Relaxed surfaces of CsAs2Ir10Zn4Al4 (P4/mmm)

Miller indices refer to the conventional cell with roughly a = 4.2 Å, c = 19.4 Å. A slab's termination, or an adsorbate's site, needn't be the most stable one. Unless it was free, the lattice is the bulk crystal's, which may come from another functional.

A (001) slab (8 Al, 4 As, 2 Cs, 20 Ir and 8 Zn atoms), relaxed in r2SCAN:
42
Lattice="5.9118 0 0 0 5.9118 0 0 0 35.7186" pbc="T T F"
Cs 2.956 0 8.5
As 0 0 10.407
As 2.956 2.956 10.407
Ir 1.461 1.495 11.713
Ir 4.451 1.495 11.713
Ir 1.461 4.416 11.713
Ir 4.451 4.416 11.713
Zn 2.956 0 13.185
Zn 0 2.956 13.228
Zn 0 0 13.341
Zn 2.956 2.956 13.341
Ir 1.479 1.477 14.888
Ir 4.433 1.477 14.888
Ir 1.479 4.435 14.888
Ir 4.433 4.435 14.888
Al 0 0 16.327
Al 2.956 0 16.314
Al 0 2.956 16.312
Al 2.956 2.956 16.327
Ir 1.478 1.478 17.859
Ir 4.434 1.478 17.859
Ir 1.478 4.434 17.859
Ir 4.434 4.434 17.859
Al 0 0 19.392
Al 2.956 0 19.406
Al 0 2.956 19.405
Al 2.956 2.956 19.392
Ir 1.477 1.479 20.831
Ir 4.435 1.479 20.831
Ir 1.477 4.433 20.831
Ir 4.435 4.433 20.831
Zn 0 0 22.377
Zn 2.956 2.956 22.377
Zn 2.956 0 22.49
Zn 0 2.956 22.534
Ir 1.495 1.461 24.006
Ir 4.416 1.461 24.006
Ir 1.495 4.451 24.006
Ir 4.416 4.451 24.006
As 0 0 25.311
As 2.956 2.956 25.311
Cs 0 2.956 27.218

A (113) slab (16 Al, 8 As, 4 Cs, 40 Ir and 16 Zn atoms), relaxed in r2SCAN:
84
Lattice="5.9118 0 0 2.9559 21.2748 0 0 0 26.918" pbc="T T F"
Ir 1.393 5.418 8.363
Ir 4.519 5.418 8.363
As 2.956 16.187 8.416
Zn 2.956 3.441 8.666
Al 2.956 9.949 8.702
Al 5.912 9.926 8.706
Zn 5.912 3.249 8.779
Cs 5.912 18.943 9.036
Ir 1.488 8.062 9.314
Ir 4.424 8.062 9.314
Ir 4.579 14.97 9.539
Ir 7.244 14.97 9.539
Zn 5.912 12.786 9.616
Zn 2.956 12.981 9.803
Ir 1.625 1.561 9.851
Ir 4.287 1.561 9.851
Al 2.956 6.11 10.124
Al 5.912 6.131 10.206
As 2.956 21.054 10.334
Ir 4.428 10.884 10.463
Ir 7.396 10.884 10.463
Ir 1.487 4.185 10.924
Ir 4.425 4.185 10.924
Al 2.956 8.871 11.232
Al 5.912 8.876 11.216
As 5.912 15.562 11.511
Zn 5.912 2.237 11.763
Zn 2.956 2.153 11.868
Ir 4.384 13.673 11.901
Ir 7.44 13.673 11.901
Cs 2.956 17.66 11.968
Ir 1.487 6.896 12.107
Ir 4.425 6.896 12.107
Ir 1.467 0.112 12.338
Ir 4.444 0.112 12.338
Zn 2.956 11.591 12.535
Zn 5.912 11.746 12.579
Al 2.956 4.906 12.84
Al 5.912 4.93 12.835
As 5.912 19.602 13.107
Ir 1.456 9.584 13.169
Ir 4.456 9.584 13.169
Ir 1.456 3.067 13.749
Ir 4.456 3.067 13.749
As 2.956 14.323 13.811
Al 2.956 7.744 14.078
Al 5.912 7.72 14.083
Zn 5.912 0.904 14.339
Zn 2.956 1.059 14.383
Ir 4.444 12.539 14.58
Ir 7.379 12.539 14.58
Ir 1.487 5.755 14.811
Ir 4.425 5.755 14.811
Cs 5.912 16.265 14.95
Zn 2.956 10.498 15.05
Ir 4.484 20.253 15.017
Ir 7.34 20.253 15.017
Zn 5.912 10.414 15.155
As 2.956 18.364 15.407
Al 2.956 3.779 15.686
Al 5.912 3.774 15.702
Ir 1.487 8.465 15.994
Ir 4.425 8.465 15.994
Ir 1.484 1.767 16.455
Ir 4.428 1.767 16.455
As 5.912 12.871 16.584
Al 5.912 6.52 16.712
Al 2.956 6.541 16.794
Ir 1.625 11.09 17.067
Ir 4.287 11.09 17.067
Zn 5.912 20.945 17.115
Zn 2.956 21.14 17.302
Ir 4.288 18.955 17.379
Ir 7.535 18.955 17.379
Ir 1.488 4.588 17.604
Ir 4.424 4.588 17.604
Cs 2.956 14.983 17.882
Zn 5.912 9.402 18.139
Al 2.956 2.702 18.216
Al 5.912 2.724 18.212
Zn 2.956 9.209 18.252
As 5.912 17.738 18.502
Ir 1.393 7.233 18.555
Ir 4.519 7.233 18.555

A (101) slab (12 Al, 6 As, 3 Cs, 30 Ir and 12 Zn atoms), relaxed in r2SCAN with the first 25 atoms held:
63
Lattice="4.1802 0 0 0 19.7853 0 0 0 29.4653" pbc="T T F"
Zn 0 12.982 12.485
Zn 2.09 3.579 12.591
Ir 2.09 14.574 12.829
Ir 0 5.222 12.946
As 0 15.842 13.104
Al 2.09 6.611 13.247
Ir 0 8.126 13.574
Al 2.09 9.641 13.902
As 0 0.41 14.045
Ir 0 11.031 14.202
Ir 2.09 1.679 14.319
Zn 2.09 12.673 14.557
Zn 0 3.27 14.663
Ir 0 14.132 14.872
Ir 2.09 4.78 14.989
Al 0 6.184 15.293
Ir 2.09 7.685 15.617
Cs 2.09 17.577 15.617
Al 0 9.185 15.941
Ir 2.09 10.589 16.245
Ir 0 1.237 16.362
Zn 0 12.099 16.571
Zn 2.09 2.696 16.677
Ir 2.09 13.69 16.915
Ir 0 4.338 17.032
Zn 2.09 4.809 8.252
Ir 0 3.454 8.363
Ir 0 6.188 8.9
Al 2.09 7.614 9.06
Ir 0 9.057 9.541
Al 2.09 10.571 9.718
As 0 1.546 9.872
Ir 0 11.959 10.147
Ir 2.09 2.749 10.167
Zn 2.09 13.537 10.265
Zn 0 4.269 10.666
Ir 2.09 5.746 10.924
Ir 0 14.796 10.898
Al 0 7.138 11.189
Cs 2.09 18.5 11.236
Ir 2.09 8.589 11.564
Al 0 10.092 11.82
Ir 0 2.119 12.248
Ir 2.09 11.454 12.172
Al 2.09 5.714 17.349
As 0 14.909 17.256
Ir 0 7.223 17.628
Al 2.09 8.698 17.987
Ir 0 10.084 18.3
Ir 2.09 1.076 18.456
Zn 2.09 11.684 18.509
As 0 19.741 18.477
Ir 2.09 3.887 19.021
Ir 0 13.108 18.98
Zn 0 2.487 19.29
Al 0 5.25 19.513
Ir 2.09 6.758 19.627
Cs 2.09 16.287 19.948
Al 0 8.165 20.158
Ir 2.09 9.592 20.272
Ir 2.09 12.284 20.853
Zn 0 10.665 21.19
As 0 13.241 21.431

A (100) slab (12 Al, 6 As, 3 Cs, 30 Ir and 12 Zn atoms), relaxed in r2SCAN with the first 21 atoms held:
63
Lattice="4.1802 0 0 0 19.3386 0 0 0 26.8306" pbc="T T F"
As 0 2.227 12.37
Ir 2.09 3.525 12.37
Zn 0 5.153 12.37
Ir 2.09 6.698 12.37
Al 0 8.134 12.37
Ir 2.09 9.669 12.37
Al 0 11.205 12.37
Ir 2.09 12.641 12.37
Zn 0 14.186 12.37
Ir 2.09 15.814 12.37
As 0 17.112 12.37
Cs 2.09 0 14.46
Ir 0 3.525 14.46
Zn 2.09 5.018 14.46
Ir 0 6.698 14.46
Al 2.09 8.12 14.46
Ir 0 9.669 14.46
Al 2.09 11.219 14.46
Ir 0 12.641 14.46
Zn 2.09 14.321 14.46
Ir 0 15.814 14.46
Zn 0 5.513 7.581
Zn 0 13.826 7.581
As 0 2.943 7.914
As 0 16.395 7.914
Al 0 8.188 8.032
Al 0 11.15 8.032
Ir 2.09 6.766 8.232
Ir 2.09 12.573 8.232
Ir 2.09 4.007 8.261
Ir 2.09 9.669 8.257
Ir 2.09 15.332 8.261
Cs 2.09 0 9.882
Ir 0 3.616 10.271
Ir 0 6.735 10.262
Al 2.09 8.15 10.269
Ir 0 9.669 10.309
Al 2.09 11.188 10.269
Ir 0 12.603 10.262
Ir 0 15.722 10.271
Zn 2.09 5.128 10.399
Zn 2.09 14.211 10.399
Zn 0 5.231 16.469
Ir 2.09 6.753 16.54
Ir 2.09 9.669 16.522
Ir 2.09 12.586 16.54
Zn 0 14.108 16.469
As 0 2.309 16.589
Ir 2.09 3.599 16.614
Al 0 8.161 16.585
Al 0 11.177 16.585
Ir 2.09 15.739 16.614
As 0 17.03 16.589
Ir 0 3.851 18.487
Ir 0 15.488 18.487
Ir 0 6.706 18.609
Ir 0 9.669 18.597
Ir 0 12.632 18.609
Cs 2.09 0 18.768
Al 2.09 8.149 18.751
Al 2.09 11.189 18.751
Zn 2.09 5.181 18.886
Zn 2.09 14.158 18.886

A (201) slab (20 Al, 10 As, 5 Cs, 50 Ir and 20 Zn atoms), relaxed in r2SCAN with the first 38 atoms held:
105
Lattice="4.1802 0 0 0 38.9025 0 0 0 26.5308" pbc="T T F"
Al 0 10.691 11.472
Al 2.09 30.156 11.474
Ir 2.09 12.119 11.626
Ir 0 31.57 11.626
Zn 0 13.654 11.792
Zn 2.09 33.24 11.807
Ir 2.09 15.273 11.967
Ir 0 34.724 11.967
As 0 16.564 12.107
Cs 2.09 38.229 12.346
As 0 20.991 12.585
Ir 0 2.831 12.725
Ir 2.09 22.282 12.725
Zn 2.09 4.315 12.885
Zn 0 23.901 12.9
Ir 0 5.985 13.066
Ir 2.09 25.436 13.066
Al 2.09 7.399 13.219
Al 0 26.864 13.22
Ir 0 8.94 13.385
Ir 2.09 28.391 13.385
Al 2.09 10.48 13.552
Al 0 29.917 13.55
Ir 0 11.894 13.704
Ir 2.09 31.345 13.704
Zn 2.09 13.564 13.885
Zn 0 32.881 13.87
Ir 0 15.048 14.045
Ir 2.09 34.5 14.045
As 0 35.79 14.185
Cs 2.09 18.553 14.424
As 0 1.316 14.663
Ir 2.09 2.606 14.803
Ir 0 22.057 14.803
Zn 0 4.225 14.978
Zn 2.09 23.541 14.963
Ir 2.09 5.76 15.144
Ir 0 25.212 15.144
Cs 2.09 0.058 8.128
As 0 22.203 8.224
Zn 0 24.796 8.187
Zn 2.09 4.967 8.508
Ir 2.09 23.235 8.688
Ir 0 3.601 8.765
Al 0 27.419 8.921
Ir 0 6.454 8.952
Al 2.09 7.917 8.966
Ir 2.09 25.973 8.971
Zn 0 33.186 9.231
Ir 0 9.416 9.293
Al 2.09 10.936 9.303
Ir 2.09 28.881 9.308
Al 0 30.394 9.257
Zn 2.09 13.959 9.516
Ir 0 12.371 9.582
Ir 2.09 31.806 9.618
As 0 35.811 9.743
Ir 2.09 34.678 9.875
Ir 0 15.275 10.019
Cs 2.09 19.141 9.97
As 0 1.832 10.482
Ir 2.09 3.139 10.589
Ir 0 22.592 10.646
Zn 0 4.745 10.92
Zn 2.09 24.096 10.938
Ir 2.09 6.28 11.002
Ir 0 25.72 10.973
Al 0 7.686 11.12
Al 2.09 27.131 11.135
Ir 2.09 9.185 11.338
Ir 0 28.635 11.336
Al 0 7.169 15.338
Al 2.09 26.625 15.317
Ir 2.09 8.687 15.434
Ir 0 28.148 15.435
Al 0 10.17 15.649
Al 2.09 29.654 15.636
Ir 2.09 11.587 15.77
Ir 0 31.064 15.793
Zn 2.09 32.688 15.832
Zn 0 13.094 15.862
Ir 0 34.19 16.123
Ir 2.09 14.659 16.193
As 0 15.884 16.349
Ir 0 2.592 16.753
Cs 2.09 37.646 16.812
Ir 2.09 22.207 16.929
As 0 21.109 17.083
Zn 2.09 3.907 17.249
Ir 0 5.484 17.199
Ir 2.09 24.996 17.171
Al 2.09 6.921 17.482
Ir 0 8.441 17.494
Al 0 26.403 17.52
Ir 2.09 27.917 17.467
Zn 0 23.664 17.683
Al 2.09 9.923 17.819
Ir 0 11.373 17.817
Ir 2.09 30.822 17.797
Al 0 29.376 17.853
Ir 0 14.149 18.065
Ir 2.09 33.565 18.078
Zn 2.09 12.813 18.307
As 0 34.592 18.546
Zn 0 32.001 18.579

A (201) slab (20 Al, 10 As, 5 Cs, 50 Ir and 20 Zn atoms), relaxed in r2SCAN with the first 40 atoms held:
105
Lattice="4.1802 0 0 0 38.9025 0 0 0 26.7701" pbc="T T F"
Zn 0 13.654 11.414
Zn 2.09 33.24 11.428
Ir 2.09 15.273 11.588
Ir 0 34.724 11.588
As 0 16.564 11.728
Cs 2.09 38.229 11.967
As 0 20.991 12.207
Ir 0 2.831 12.346
Ir 2.09 22.282 12.346
Zn 2.09 4.315 12.506
Zn 0 23.901 12.521
Ir 0 5.985 12.687
Ir 2.09 25.436 12.687
Al 2.09 7.399 12.84
Al 0 26.864 12.841
Ir 0 8.94 13.006
Ir 2.09 28.391 13.006
Al 2.09 10.48 13.173
Al 0 29.917 13.171
Ir 0 11.894 13.326
Ir 2.09 31.345 13.326
Zn 2.09 13.564 13.506
Zn 0 32.881 13.492
Ir 0 15.048 13.667
Ir 2.09 34.5 13.667
As 0 35.79 13.806
Cs 2.09 18.553 14.045
As 0 1.316 14.285
Ir 2.09 2.606 14.424
Ir 0 22.057 14.424
Zn 0 4.225 14.599
Zn 2.09 23.541 14.584
Ir 2.09 5.76 14.765
Ir 0 25.212 14.765
Al 0 7.188 14.919
Al 2.09 26.625 14.918
Ir 2.09 8.715 15.084
Ir 0 28.166 15.084
Al 0 10.242 15.249
Al 2.09 29.707 15.251
Zn 2.09 5.058 8.079
Ir 0 3.726 8.331
Zn 0 24.41 8.432
Ir 0 6.503 8.573
Al 2.09 7.954 8.573
Ir 2.09 25.982 8.613
Al 0 27.424 8.572
Zn 0 33.104 8.677
Ir 0 9.434 8.898
Al 2.09 10.958 8.91
Ir 2.09 28.881 8.912
Al 0 30.385 8.858
Ir 0 12.389 9.197
Zn 2.09 13.966 9.151
Ir 2.09 31.77 9.207
As 0 35.655 9.31
Ir 2.09 34.545 9.447
Ir 0 15.287 9.637
Cs 2.09 19.007 9.717
As 0 1.989 10.049
Ir 2.09 3.217 10.202
Zn 2.09 24.03 10.317
Ir 0 22.679 10.41
Zn 0 4.785 10.529
Ir 2.09 6.289 10.618
Ir 0 25.724 10.63
Al 0 7.707 10.741
Al 2.09 27.138 10.769
Ir 2.09 9.186 10.957
Ir 0 28.638 10.956
Al 0 10.703 11.054
Al 2.09 30.156 11.079
Ir 0 31.571 11.237
Ir 2.09 12.099 11.258
Ir 2.09 11.621 15.39
Ir 0 31.082 15.425
Zn 0 13.151 15.47
Zn 2.09 32.693 15.453
Ir 2.09 14.756 15.798
Ir 0 34.177 15.751
As 0 16.065 15.901
Ir 0 2.594 16.472
Ir 2.09 22.097 16.504
Cs 2.09 37.495 16.458
As 0 20.971 16.647
Ir 0 5.586 16.79
Ir 2.09 24.978 16.772
Zn 2.09 4.096 16.879
Al 2.09 6.984 17.118
Ir 0 8.491 17.099
Al 0 26.393 17.13
Ir 2.09 27.912 17.083
Zn 0 23.59 17.156
Al 2.09 9.988 17.428
Ir 0 11.454 17.436
Ir 2.09 30.811 17.432
Al 0 29.373 17.479
Ir 0 14.305 17.624
Ir 2.09 33.528 17.713
Ir 2.09 1.794 17.849
Zn 2.09 12.939 17.877
Zn 0 31.974 18.238
As 0 34.555 18.175
Cs 2.09 17.794 18.289
As 0 1.347 18.663

A (112) slab (16 Al, 8 As, 4 Cs, 40 Ir and 16 Zn atoms), relaxed in r2SCAN:
84
Lattice="5.9118 0 0 0 20.2221 0 0 0 27.687" pbc="T T F"
Zn 2.962 4.038 8.24
Zn 0 3.801 8.339
Ir 4.438 8.855 8.333
Al 3.02 7.006 9.078
Al 5.843 6.988 9.078
As 0 15.841 9.069
Cs 2.952 18.449 9.139
Ir 4.457 11.692 9.272
Ir 1.451 11.829 9.339
Ir 1.624 2.208 9.408
Ir 4.29 2.221 9.418
Ir 1.476 5.208 9.939
Al 0.065 9.866 9.94
Al 2.884 9.89 9.909
Ir 4.431 5.135 10.041
As 5.908 0.519 10.137
Ir 1.547 14.492 10.11
Ir 4.33 14.494 10.085
Ir 1.483 7.941 10.93
Ir 4.433 7.922 11.011
Zn 0.027 3.274 11.136
Zn 2.988 12.605 11.163
Zn 5.877 12.798 11.169
Zn 2.941 3.193 11.266
As 2.952 15.528 11.797
Al 2.944 6.036 11.923
Al 0.013 6.064 11.92
Ir 1.474 10.689 11.91
Ir 4.447 10.666 11.893
Ir 1.464 1.183 12.048
Ir 4.453 1.2 12.051
Cs 0 17.605 12.369
Al 2.946 8.914 12.835
Al 0.015 8.908 12.856
As 2.966 19.679 12.935
Ir 1.458 4.299 13.023
Ir 4.456 4.292 13.016
Ir 1.478 13.897 12.952
Ir 4.441 13.919 12.961
Ir 4.435 7.089 13.831
Zn 5.906 11.831 13.751
Zn 2.966 11.953 13.787
Zn 0.01 2.22 13.9
Zn 2.95 2.342 13.936
Ir 1.479 7.085 13.856
Ir 1.485 0.254 14.726
Ir 4.434 0.276 14.735
Ir 1.5 9.881 14.671
Ir 4.414 9.874 14.664
Al 2.971 5.265 14.831
As 0.01 14.716 14.752
Al 5.902 5.259 14.852
Cs 2.956 16.79 15.318
Ir 1.497 12.973 15.636
Ir 4.42 12.99 15.639
Ir 1.491 3.507 15.794
Ir 4.43 3.484 15.777
Al 2.968 8.109 15.767
Al 5.9 8.138 15.764
As 5.908 18.867 15.89
Zn 5.897 10.98 16.421
Zn 2.921 1.376 16.518
Zn 0.033 1.568 16.524
Zn 2.983 10.9 16.551
Ir 1.477 6.251 16.676
Ir 4.439 6.232 16.757
As 2.952 13.654 17.55
Ir 1.476 9.038 17.646
Ir 1.374 19.902 17.602
Ir 4.503 19.904 17.577
Al 3.021 4.307 17.747
Ir 4.432 8.965 17.748
Al 5.84 4.283 17.778
Ir 4.407 2.344 18.348
Ir 1.335 11.952 18.269
Ir 4.58 11.965 18.279
Ir 1.501 2.481 18.415
Cs 5.908 15.946 18.548
Al 0.064 7.167 18.609
Al 2.887 7.185 18.609
As 2.956 18.554 18.618
Zn 2.956 10.373 19.348
Ir 1.482 5.318 19.354
Zn 0.006 10.135 19.447

A (112) slab (16 Al, 8 As, 4 Cs, 40 Ir and 16 Zn atoms), relaxed in r2SCAN with the first 34 atoms held:
84
Lattice="5.9118 0 0 0 20.2221 0 0 0 27.8891" pbc="T T F"
Al 0 8.987 12.117
Al 2.956 9.001 12.121
Ir 1.478 13.827 12.051
Ir 4.434 13.827 12.051
Ir 1.478 4.245 12.212
Ir 4.434 4.245 12.212
As 2.956 19.759 12.319
Zn 0 11.838 12.988
Zn 2.956 11.967 13.028
Zn 0 2.206 13.135
Ir 1.478 7.087 13.081
Ir 4.434 7.087 13.081
Zn 2.956 2.335 13.174
As 0 14.636 13.843
Ir 1.478 9.929 13.95
Ir 4.434 9.929 13.95
Al 0 5.172 14.041
Al 2.956 5.186 14.046
Ir 1.478 0.347 14.112
Ir 4.434 0.347 14.112
Cs 2.956 16.766 14.495
Al 0 8.137 14.948
Al 2.956 8.123 14.943
Ir 1.478 12.963 14.877
Ir 4.434 12.963 14.877
Ir 1.478 3.38 15.039
Ir 4.434 3.38 15.039
As 0 18.895 15.146
Zn 2.956 10.974 15.815
Ir 1.478 6.222 15.908
Ir 4.434 6.222 15.908
Zn 0 11.103 15.854
Zn 2.956 1.342 15.961
Zn 0 1.471 16.001
As 0 15.813 8.202
Cs 2.956 18.504 8.36
Ir 1.649 2.24 8.71
Ir 4.263 2.24 8.71
As 0 0.576 9.282
Al 0 9.717 9.425
Al 2.956 9.692 9.43
Ir 1.483 5.05 9.475
Ir 4.429 5.05 9.475
Ir 1.607 14.731 9.482
Ir 4.305 14.731 9.482
Zn 2.956 12.601 9.9
Zn 0 12.834 10.111
Ir 1.473 7.928 10.272
Ir 4.439 7.928 10.272
Zn 0 3.213 10.367
Zn 2.956 3.154 10.529
Ir 1.477 10.86 11.06
Ir 4.434 10.86 11.06
Al 0 6.069 11.159
Al 2.956 6.073 11.156
Ir 1.451 1.158 11.269
Ir 4.461 1.158 11.269
As 2.956 15.637 11.28
Cs 0 17.716 11.606
Ir 1.47 9.071 16.793
Ir 4.442 9.071 16.793
As 2.956 13.519 16.829
Al 0 4.339 16.918
Al 2.956 4.326 16.919
Ir 1.444 19.717 16.949
Ir 4.468 19.717 16.949
Al 2.956 7.223 17.714
Ir 1.403 11.826 17.693
Ir 4.508 11.826 17.693
Cs 0 15.748 17.701
Al 0 7.243 17.771
Ir 1.475 2.47 17.945
Ir 4.437 2.47 17.945
As 2.956 18.177 17.858
Zn 0 0.514 18.741
Zn 2.956 0.592 18.762
Ir 1.469 5.379 18.753
Ir 4.443 5.379 18.753
Zn 2.956 10.19 18.89
Zn 0 10.069 18.971
Ir 1.538 8.094 19.471
Ir 4.373 8.094 19.471
Al 0 3.594 19.596
Al 2.956 3.618 19.582
